Relaxed structures from a DFT study of these cases:
- benzoic acid adsorbed on amorphous Al2O3 with 7.2 OH per nm²
- the reaction PhCOOH → C7H5O2* + H* (by O-H scission; PhCOOH = benzoic acid) on amorphous Al2O3 with 7.2 OH per nm²
- the reaction OH* + PhCOOH → C7H5O2* + H2O (PhCOOH = benzoic acid) on amorphous Al2O3 with 7.2 OH per nm²

They can include metastable forms and reference structures, such as a clean host or a free molecule. Learned potentials proposed many of the starting structures, and made any amorphous part.

A slab (Al36H14O61), relaxed in r2SCAN+rVV10 with the first 52 atoms held:
111
Lattice="10.3634 0 0 -0.0736 10.699 0 0 0 32.5" pbc="T T F"
H 0.559 4.656 6
H 9.607 0.713 6.198
H 5.632 10.403 6.731
O 0.467 5.129 6.828
O 9.748 10.666 6.761
H 9.216 6.821 7.071
O 5.081 10.394 7.52
H 5.85 3.325 7.611
H 1.074 0.032 7.696
O 8.667 6.339 7.703
O 9.895 2.857 7.856
O 7.309 9.059 7.923
O 7.394 1.112 8.008
O 5.21 2.731 8.013
O 2.407 3.369 8.13
Al 9.449 4.684 8.081
Al 1.776 5.05 8.104
O 2.843 6.349 8.106
Al 8.641 10.293 8.097
O 1.708 0.529 8.281
Al 1.059 2.227 8.485
Al 5.694 1.061 8.626
O 7.882 4.029 8.639
O 9.609 8.793 8.656
Al 8.473 2.212 8.85
Al 5.698 9.097 8.78
Al 8.071 7.672 8.858
O 3.776 9.044 9.201
Al 3.864 3.176 9.336
O 0.419 4.942 9.326
O 9.387 0.712 9.424
Al 3.141 7.388 9.432
O 4.031 1.361 9.509
O 6.329 7.542 9.528
Al 2.936 10.63 9.5
O 5.972 10.427 9.972
Al 6.879 4.149 10.114
O 0.801 2.328 10.245
O 5.134 4.168 10.174
Al 10.305 8.272 10.16
O 1.593 7.613 10.329
O 9.011 7.104 10.36
O 7.605 2.534 10.503
O 2.728 4.054 10.619
Al 0.226 0.58 10.739
O 4.096 6.629 10.674
Al 0.954 4.024 10.782
O 1.936 10.629 10.955
O 7.274 5.504 11.122
Al 5.875 6.843 11.183
O 9.971 9.604 11.252
Al 4.009 4.947 11.604
Al 5.879 10.12 11.64
Al 8.893 5.927 11.706
O 10.069 4.555 11.956
Al 8.005 1.818 12.092
Al 1.992 7.277 12.081
O 9.725 1.311 12.205
O 6.369 8.453 12.196
O 4.381 10.547 12.498
O 6.868 0.556 12.583
O 2.481 5.653 12.57
O 5.236 5.974 12.62
O 0.283 7.437 12.671
Al 2.548 10.4 12.684
O 4.491 3.602 12.809
Al 10.1 9.139 12.902
O 2.75 8.532 13.066
O 7.601 3.121 13.171
O 2.304 1.44 13.303
O 8.628 5.93 13.513
O 0.892 10.24 13.522
Al 0.377 1.227 13.716
Al 3.507 2.551 13.8
Al 6.013 3.347 13.807
Al 9.708 4.348 13.833
Al 7.075 8.516 13.875
Al 5.367 0.237 14.033
O 8.824 8.618 13.96
Al 2.262 5.397 14.303
Al 5.148 6.155 14.323
O 0.224 2.889 14.355
O 5.062 1.914 14.5
O 0.563 5.526 14.547
Al 9.959 7.049 14.457
O 2.587 3.716 14.808
O 6.502 7.153 14.805
O 6.627 9.997 14.79
H 1.629 3.344 14.857
O 6.041 4.727 14.933
O 3.504 6.556 14.885
Al 2.856 8.348 14.933
O 3.901 9.992 14.906
O 9.443 0.836 14.963
Al 7.661 5.628 15.104
O 0.998 8.051 15.175
O 8.653 4.152 15.353
Al 8.036 10.665 15.688
Al 9.273 2.524 15.792
O 8.864 6.761 15.941
H 3.933 10.049 15.878
H 0.863 8.322 16.092
O 7.635 1.602 16.314
H 8.565 7.602 16.344
O 3.032 8.607 16.691
O 8.407 9.407 16.83
H 7.008 1.885 16.979
O 10.198 2.624 17.243
H 3.063 7.857 17.282
H 0.238 1.859 17.647
H 8.805 9.606 17.677

A slab (Al36C7H20O63), relaxed in r2SCAN+rVV10 with the first 52 atoms held:
126
Lattice="10.3634 0 0 -0.0736 10.699 0 0 0 32.5" pbc="T T F"
H 0.559 4.656 6
H 9.607 0.713 6.198
H 5.632 10.403 6.731
O 0.467 5.129 6.828
O 9.748 10.666 6.761
H 9.216 6.821 7.071
O 5.081 10.394 7.52
H 5.85 3.325 7.611
H 1.074 0.032 7.696
O 8.667 6.339 7.703
O 9.895 2.857 7.856
O 7.309 9.059 7.923
O 7.394 1.112 8.008
O 5.21 2.731 8.013
O 2.407 3.369 8.13
Al 9.449 4.684 8.081
Al 1.776 5.05 8.104
O 2.843 6.349 8.106
Al 8.641 10.293 8.097
O 1.708 0.529 8.281
Al 1.059 2.227 8.485
Al 5.694 1.061 8.626
O 7.882 4.029 8.639
O 9.609 8.793 8.656
Al 8.473 2.212 8.85
Al 5.698 9.097 8.78
Al 8.071 7.672 8.858
O 3.776 9.044 9.201
Al 3.864 3.176 9.336
O 0.419 4.942 9.326
O 9.387 0.712 9.424
Al 3.141 7.388 9.432
O 4.031 1.361 9.509
O 6.329 7.542 9.528
Al 2.936 10.63 9.5
O 5.972 10.427 9.972
Al 6.879 4.149 10.114
O 0.801 2.328 10.245
O 5.134 4.168 10.174
Al 10.305 8.272 10.16
O 1.593 7.613 10.329
O 9.011 7.104 10.36
O 7.605 2.534 10.503
O 2.728 4.054 10.619
Al 0.226 0.58 10.739
O 4.096 6.629 10.674
Al 0.954 4.024 10.782
O 1.936 10.629 10.955
O 7.274 5.504 11.122
Al 5.875 6.843 11.183
O 9.971 9.604 11.252
Al 4.009 4.947 11.604
Al 5.896 10.141 11.649
Al 8.893 5.947 11.719
O 10.032 4.523 11.924
Al 8.041 1.835 12.099
Al 1.984 7.254 12.067
O 9.739 1.301 12.209
O 6.362 8.459 12.205
O 4.386 10.552 12.501
O 6.864 0.618 12.575
O 2.455 5.627 12.568
O 5.224 5.978 12.613
O 0.263 7.393 12.635
Al 2.554 10.379 12.679
O 4.526 3.578 12.784
Al 10.098 9.102 12.901
O 2.752 8.51 13.039
O 2.292 1.435 13.323
O 7.75 3.133 13.293
O 8.6 5.896 13.511
O 0.906 10.202 13.502
Al 0.387 1.181 13.718
Al 3.527 2.539 13.78
Al 6.053 3.335 13.796
Al 9.551 4.297 13.751
Al 7.055 8.467 13.892
O 8.803 8.572 13.937
Al 5.342 0.218 14.058
Al 2.196 5.389 14.302
Al 5.125 6.133 14.313
O 0.072 2.842 14.362
Al 9.881 6.969 14.413
O 5.083 1.911 14.489
O 0.485 5.429 14.544
O 2.581 3.702 14.785
O 6.624 9.983 14.771
H 1.667 3.324 14.92
O 6.026 4.703 14.887
O 3.469 6.527 14.866
O 6.425 7.168 14.881
Al 2.823 8.315 14.901
O 3.872 9.987 14.89
O 9.5 0.684 14.988
O 0.968 7.961 15.108
O 8.686 4.213 15.573
Al 7.43 5.705 15.599
Al 8.015 10.617 15.705
Al 9.305 2.344 15.764
H 3.848 10.026 15.866
O 8.884 6.784 15.968
H 0.867 8.19 16.042
H 9.353 4.568 16.191
O 7.7 1.597 16.293
H 8.654 7.639 16.4
O 2.926 8.619 16.65
H 7.065 2.136 16.823
O 8.344 9.365 16.866
O 10.315 2.649 17.139
O 6.844 5.493 17.289
H 3.098 7.893 17.253
H 3.656 3.307 17.552
O 6.207 3.356 17.593
C 6.001 4.568 17.66
H 8.813 9.572 17.675
H 10.043 2.385 18.016
C 3.556 4.285 18.007
H 1.426 4.167 18.201
C 4.695 5.073 18.169
C 2.31 4.766 18.388
C 4.587 6.337 18.75
H 5.474 6.951 18.85
C 2.212 6.013 18.999
C 3.352 6.789 19.199
H 1.244 6.384 19.317
H 3.273 7.758 19.678

A slab (Al36C7H18O62), relaxed in r2SCAN+rVV10 with the first 52 atoms held:
123
Lattice="10.3634 0 0 -0.0736 10.699 0 0 0 32.5" pbc="T T F"
H 0.559 4.656 6
H 9.607 0.713 6.198
H 5.632 10.403 6.731
O 0.467 5.129 6.828
O 9.748 10.666 6.761
H 9.216 6.821 7.071
O 5.081 10.394 7.52
H 5.85 3.325 7.611
H 1.074 0.032 7.696
O 8.667 6.339 7.703
O 9.895 2.857 7.856
O 7.309 9.059 7.923
O 7.394 1.112 8.008
O 5.21 2.731 8.013
O 2.407 3.369 8.13
Al 9.449 4.684 8.081
Al 1.776 5.05 8.104
O 2.843 6.349 8.106
Al 8.641 10.293 8.097
O 1.708 0.529 8.281
Al 1.059 2.227 8.485
Al 5.694 1.061 8.626
O 7.882 4.029 8.639
O 9.609 8.793 8.656
Al 8.473 2.212 8.85
Al 5.698 9.097 8.78
Al 8.071 7.672 8.858
O 3.776 9.044 9.201
Al 3.864 3.176 9.336
O 0.419 4.942 9.326
O 9.387 0.712 9.424
Al 3.141 7.388 9.432
O 4.031 1.361 9.509
O 6.329 7.542 9.528
Al 2.936 10.63 9.5
O 5.972 10.427 9.972
Al 6.879 4.149 10.114
O 0.801 2.328 10.245
O 5.134 4.168 10.174
Al 10.305 8.272 10.16
O 1.593 7.613 10.329
O 9.011 7.104 10.36
O 7.605 2.534 10.503
O 2.728 4.054 10.619
Al 0.226 0.58 10.739
O 4.096 6.629 10.674
Al 0.954 4.024 10.782
O 1.936 10.629 10.955
O 7.274 5.504 11.122
Al 5.875 6.843 11.183
O 9.971 9.604 11.252
Al 4.009 4.947 11.604
Al 5.877 10.12 11.639
Al 8.891 5.929 11.7
O 10.081 4.576 11.955
Al 8.007 1.813 12.093
Al 2.003 7.283 12.088
O 9.723 1.293 12.207
O 6.364 8.454 12.195
O 4.385 10.565 12.496
O 6.878 0.541 12.589
O 2.489 5.652 12.588
O 5.238 5.968 12.618
O 0.304 7.459 12.695
Al 2.554 10.417 12.686
O 4.489 3.582 12.779
Al 10.107 9.162 12.903
O 2.762 8.548 13.062
O 7.587 3.104 13.18
O 2.301 1.472 13.316
O 8.646 5.954 13.505
O 0.908 10.253 13.522
Al 0.394 1.244 13.721
Al 3.513 2.567 13.819
Al 5.999 3.367 13.789
Al 9.739 4.386 13.833
Al 7.08 8.533 13.869
Al 5.376 0.252 14.027
O 8.827 8.643 13.956
O 0.128 2.885 14.318
Al 2.283 5.411 14.326
Al 5.142 6.169 14.32
O 5.078 1.925 14.507
Al 9.978 7.075 14.464
O 0.583 5.54 14.581
O 6.5 7.17 14.795
O 6.621 10.003 14.805
O 2.853 3.825 14.895
O 6.042 4.744 14.921
O 3.514 6.609 14.886
Al 2.855 8.376 14.933
O 3.883 10.027 14.899
O 9.475 0.802 14.996
Al 7.657 5.661 15.085
O 1.009 8.072 15.205
O 8.639 4.193 15.345
Al 9.215 2.527 15.658
Al 8.045 10.648 15.694
H 2.408 3.573 15.779
O 8.862 6.788 15.925
H 3.87 10.111 15.869
H 0.958 8.139 16.17
O 7.666 1.619 16.3
H 8.566 7.623 16.346
O 2.994 8.601 16.716
H 6.898 1.969 16.751
O 8.361 9.41 16.87
O 10.14 2.705 17.185
O 1.833 3.571 17.158
H 3.501 7.958 17.211
C 0.631 3.638 17.456
H 9.042 9.555 17.528
H 1.925 5.939 17.8
C 0.123 4.845 18.162
C 0.928 5.983 18.224
H 8.581 3.996 18.642
C 9.2 4.884 18.698
C 0.452 7.15 18.802
H 1.084 8.031 18.83
C 8.728 6.045 19.293
C 9.532 7.179 19.34
H 7.731 6.07 19.717
H 9.156 8.085 19.803

A slab (Al36C7H18O62), relaxed in r2SCAN+rVV10 with the first 52 atoms held:
123
Lattice="10.3634 0 0 -0.0736 10.699 0 0 0 32.5" pbc="T T F"
H 0.559 4.656 6
H 9.607 0.713 6.198
H 5.632 10.403 6.731
O 0.467 5.129 6.828
O 9.748 10.666 6.761
H 9.216 6.821 7.071
O 5.081 10.394 7.52
H 5.85 3.325 7.611
H 1.074 0.032 7.696
O 8.667 6.339 7.703
O 9.895 2.857 7.856
O 7.309 9.059 7.923
O 7.394 1.112 8.008
O 5.21 2.731 8.013
O 2.407 3.369 8.13
Al 9.449 4.684 8.081
Al 1.776 5.05 8.104
O 2.843 6.349 8.106
Al 8.641 10.293 8.097
O 1.708 0.529 8.281
Al 1.059 2.227 8.485
Al 5.694 1.061 8.626
O 7.882 4.029 8.639
O 9.609 8.793 8.656
Al 8.473 2.212 8.85
Al 5.698 9.097 8.78
Al 8.071 7.672 8.858
O 3.776 9.044 9.201
Al 3.864 3.176 9.336
O 0.419 4.942 9.326
O 9.387 0.712 9.424
Al 3.141 7.388 9.432
O 4.031 1.361 9.509
O 6.329 7.542 9.528
Al 2.936 10.63 9.5
O 5.972 10.427 9.972
Al 6.879 4.149 10.114
O 0.801 2.328 10.245
O 5.134 4.168 10.174
Al 10.305 8.272 10.16
O 1.593 7.613 10.329
O 9.011 7.104 10.36
O 7.605 2.534 10.503
O 2.728 4.054 10.619
Al 0.226 0.58 10.739
O 4.096 6.629 10.674
Al 0.954 4.024 10.782
O 1.936 10.629 10.955
O 7.274 5.504 11.122
Al 5.875 6.843 11.183
O 9.971 9.604 11.252
Al 4.009 4.947 11.604
Al 5.878 10.123 11.638
Al 8.893 5.93 11.699
O 10.078 4.574 11.955
Al 8.013 1.812 12.092
Al 2.003 7.278 12.088
O 9.728 1.297 12.205
O 6.363 8.454 12.189
O 4.384 10.566 12.489
O 6.88 0.542 12.588
O 2.486 5.645 12.592
O 5.234 5.972 12.622
O 0.299 7.45 12.69
Al 2.554 10.419 12.686
O 4.509 3.575 12.756
Al 10.112 9.158 12.907
O 2.76 8.547 13.058
O 7.601 3.104 13.186
O 2.296 1.483 13.296
O 8.64 5.951 13.507
O 0.909 10.257 13.525
Al 0.396 1.247 13.725
Al 3.524 2.564 13.788
Al 6.005 3.366 13.783
Al 9.722 4.38 13.833
Al 7.075 8.526 13.861
Al 5.37 0.25 14.024
O 8.823 8.637 13.956
O 0.108 2.884 14.328
Al 2.275 5.404 14.332
Al 5.128 6.172 14.324
O 5.081 1.925 14.496
Al 9.969 7.065 14.463
O 0.574 5.531 14.583
O 6.496 7.166 14.791
O 6.611 9.99 14.798
O 2.885 3.829 14.883
O 6.03 4.742 14.919
O 3.497 6.61 14.884
Al 2.853 8.385 14.93
O 3.869 10.046 14.886
O 9.449 0.797 14.973
Al 7.642 5.66 15.079
O 0.992 8.071 15.184
O 8.621 4.194 15.355
Al 9.178 2.514 15.644
H 2.467 3.382 15.7
Al 8.031 10.638 15.681
O 8.85 6.783 15.937
H 3.849 10.163 15.852
H 0.874 8.343 16.103
O 7.637 1.606 16.285
H 8.555 7.63 16.333
H 6.869 1.95 16.74
O 1.852 2.479 16.725
O 3.024 8.656 16.685
O 8.385 9.414 16.865
O 10.055 2.7 17.216
C 0.916 3.093 17.271
H 2.957 7.901 17.27
H 9.006 9.632 17.561
H 3.306 4.056 18.025
C 1.186 4.372 17.985
H 9.495 4.96 18.023
C 2.502 4.738 18.277
C 0.14 5.241 18.292
C 2.766 5.954 18.89
C 0.407 6.463 18.89
H 3.786 6.232 19.129
H 9.955 7.141 19.114
C 1.716 6.818 19.198
H 1.924 7.772 19.67

A slab (Al36C7H20O63), relaxed in r2SCAN+rVV10 with the first 52 atoms held:
126
Lattice="10.3634 0 0 -0.0736 10.699 0 0 0 32.5" pbc="T T F"
H 0.559 4.656 6
H 9.607 0.713 6.198
H 5.632 10.403 6.731
O 0.467 5.129 6.828
O 9.748 10.666 6.761
H 9.216 6.821 7.071
O 5.081 10.394 7.52
H 5.85 3.325 7.611
H 1.074 0.032 7.696
O 8.667 6.339 7.703
O 9.895 2.857 7.856
O 7.309 9.059 7.923
O 7.394 1.112 8.008
O 5.21 2.731 8.013
O 2.407 3.369 8.13
Al 9.449 4.684 8.081
Al 1.776 5.05 8.104
O 2.843 6.349 8.106
Al 8.641 10.293 8.097
O 1.708 0.529 8.281
Al 1.059 2.227 8.485
Al 5.694 1.061 8.626
O 7.882 4.029 8.639
O 9.609 8.793 8.656
Al 8.473 2.212 8.85
Al 5.698 9.097 8.78
Al 8.071 7.672 8.858
O 3.776 9.044 9.201
Al 3.864 3.176 9.336
O 0.419 4.942 9.326
O 9.387 0.712 9.424
Al 3.141 7.388 9.432
O 4.031 1.361 9.509
O 6.329 7.542 9.528
Al 2.936 10.63 9.5
O 5.972 10.427 9.972
Al 6.879 4.149 10.114
O 0.801 2.328 10.245
O 5.134 4.168 10.174
Al 10.305 8.272 10.16
O 1.593 7.613 10.329
O 9.011 7.104 10.36
O 7.605 2.534 10.503
O 2.728 4.054 10.619
Al 0.226 0.58 10.739
O 4.096 6.629 10.674
Al 0.954 4.024 10.782
O 1.936 10.629 10.955
O 7.274 5.504 11.122
Al 5.875 6.843 11.183
O 9.971 9.604 11.252
Al 4.009 4.947 11.604
Al 5.891 10.104 11.64
Al 8.884 5.937 11.719
O 10.066 4.556 11.953
Al 8.012 1.807 12.083
Al 2.001 7.285 12.08
O 9.731 1.303 12.222
O 6.375 8.436 12.207
O 4.388 10.548 12.486
O 6.878 0.545 12.583
O 2.482 5.655 12.562
O 5.236 5.972 12.62
O 0.3 7.461 12.676
Al 2.556 10.397 12.685
O 4.493 3.584 12.781
Al 10.105 9.151 12.904
O 2.77 8.534 13.064
O 7.619 3.094 13.181
O 2.305 1.449 13.308
O 8.645 5.98 13.512
O 0.904 10.246 13.522
Al 0.401 1.233 13.727
Al 3.52 2.551 13.796
Al 6.02 3.364 13.769
Al 9.68 4.395 13.826
Al 7.081 8.467 13.894
Al 5.375 0.235 14.015
O 8.826 8.679 13.984
Al 2.27 5.403 14.293
Al 5.165 6.141 14.327
O 0.19 2.897 14.378
Al 9.96 7.043 14.435
O 5.078 1.914 14.495
O 0.576 5.526 14.551
H 1.626 3.354 14.831
O 2.585 3.715 14.798
O 6.609 9.97 14.78
O 6.003 4.696 14.915
O 3.511 6.552 14.877
O 6.494 7.144 14.877
Al 2.874 8.345 14.934
O 3.88 10.021 14.895
O 9.516 0.821 15.041
O 1.021 8.059 15.174
O 8.646 4.173 15.318
Al 7.588 5.611 15.421
Al 8.054 10.617 15.635
Al 9.172 2.528 15.699
O 8.945 6.822 15.943
H 3.904 10.11 15.862
H 0.822 8.383 16.061
O 7.58 1.575 16.203
H 8.68 7.682 16.332
H 6.728 1.936 16.452
O 3.128 8.585 16.69
O 8.494 9.457 16.854
O 7.161 5.34 17.243
O 9.808 2.879 17.337
H 2.983 7.837 17.269
H 7.962 9.362 17.647
H 9.223 3.966 17.938
H 5.907 7.281 17.925
H 9.972 2.168 17.959
C 7.92 5.56 18.218
O 8.907 4.821 18.562
C 6.564 7.565 18.738
C 7.664 6.761 19.047
H 5.478 9.349 19.209
C 6.334 8.731 19.454
C 8.532 7.132 20.075
H 9.387 6.507 20.295
C 7.207 9.102 20.475
C 8.303 8.301 20.784
H 7.032 10.015 21.031
H 8.982 8.595 21.574

A slab (Al36H14O61), relaxed in r2SCAN+rVV10 with the first 52 atoms held:
111
Lattice="10.3634 0 0 -0.0736 10.699 0 0 0 32.5" pbc="T T F"
H 0.559 4.656 6
H 9.607 0.713 6.198
H 5.632 10.403 6.731
O 0.467 5.129 6.828
O 9.748 10.666 6.761
H 9.216 6.821 7.071
O 5.081 10.394 7.52
H 5.85 3.325 7.611
H 1.074 0.032 7.696
O 8.667 6.339 7.703
O 9.895 2.857 7.856
O 7.309 9.059 7.923
O 7.394 1.112 8.008
O 5.21 2.731 8.013
O 2.407 3.369 8.13
Al 9.449 4.684 8.081
Al 1.776 5.05 8.104
O 2.843 6.349 8.106
Al 8.641 10.293 8.097
O 1.708 0.529 8.281
Al 1.059 2.227 8.485
Al 5.694 1.061 8.626
O 7.882 4.029 8.639
O 9.609 8.793 8.656
Al 8.473 2.212 8.85
Al 5.698 9.097 8.78
Al 8.071 7.672 8.858
O 3.776 9.044 9.201
Al 3.864 3.176 9.336
O 0.419 4.942 9.326
O 9.387 0.712 9.424
Al 3.141 7.388 9.432
O 4.031 1.361 9.509
O 6.329 7.542 9.528
Al 2.936 10.63 9.5
O 5.972 10.427 9.972
Al 6.879 4.149 10.114
O 0.801 2.328 10.245
O 5.134 4.168 10.174
Al 10.305 8.272 10.16
O 1.593 7.613 10.329
O 9.011 7.104 10.36
O 7.605 2.534 10.503
O 2.728 4.054 10.619
Al 0.226 0.58 10.739
O 4.096 6.629 10.674
Al 0.954 4.024 10.782
O 1.936 10.629 10.955
O 7.274 5.504 11.122
Al 5.875 6.843 11.183
O 9.971 9.604 11.252
Al 4.009 4.947 11.604
Al 5.881 10.118 11.639
Al 8.893 5.928 11.705
O 10.069 4.556 11.956
Al 8.005 1.818 12.091
Al 1.99 7.277 12.082
O 9.726 1.314 12.201
O 6.37 8.453 12.197
O 4.382 10.547 12.494
O 6.87 0.554 12.583
O 2.48 5.652 12.57
O 5.236 5.974 12.621
O 0.28 7.437 12.672
Al 2.55 10.4 12.685
O 4.487 3.603 12.81
Al 10.101 9.141 12.903
O 2.749 8.532 13.067
O 7.595 3.123 13.166
O 2.305 1.444 13.3
O 8.629 5.931 13.513
O 0.893 10.243 13.522
Al 0.379 1.231 13.712
Al 3.507 2.551 13.804
Al 6.01 3.353 13.8
Al 9.712 4.35 13.833
Al 7.074 8.518 13.878
Al 5.366 0.241 14.028
O 8.824 8.628 13.97
Al 2.264 5.396 14.303
Al 5.146 6.159 14.324
O 0.226 2.892 14.353
O 5.067 1.918 14.501
O 0.565 5.529 14.549
Al 9.96 7.049 14.461
O 2.594 3.719 14.817
O 6.502 7.155 14.806
O 6.622 10.001 14.792
O 9.436 0.839 14.945
H 1.64 3.345 14.879
O 6.038 4.728 14.932
O 3.5 6.558 14.884
Al 2.853 8.351 14.937
O 3.888 10.009 14.897
Al 7.66 5.626 15.101
O 0.991 8.059 15.18
O 8.648 4.144 15.347
Al 8.049 10.65 15.679
Al 9.285 2.52 15.789
O 8.864 6.753 15.939
H 3.903 10.086 15.867
H 0.807 8.415 16.059
H 8.577 7.6 16.341
O 7.674 1.571 16.366
O 3.057 8.62 16.685
O 8.482 9.385 16.799
H 6.981 1.879 16.949
O 10.269 2.629 17.2
H 2.993 7.885 17.293
H 8.477 9.535 17.744
H 0.055 1.884 17.779
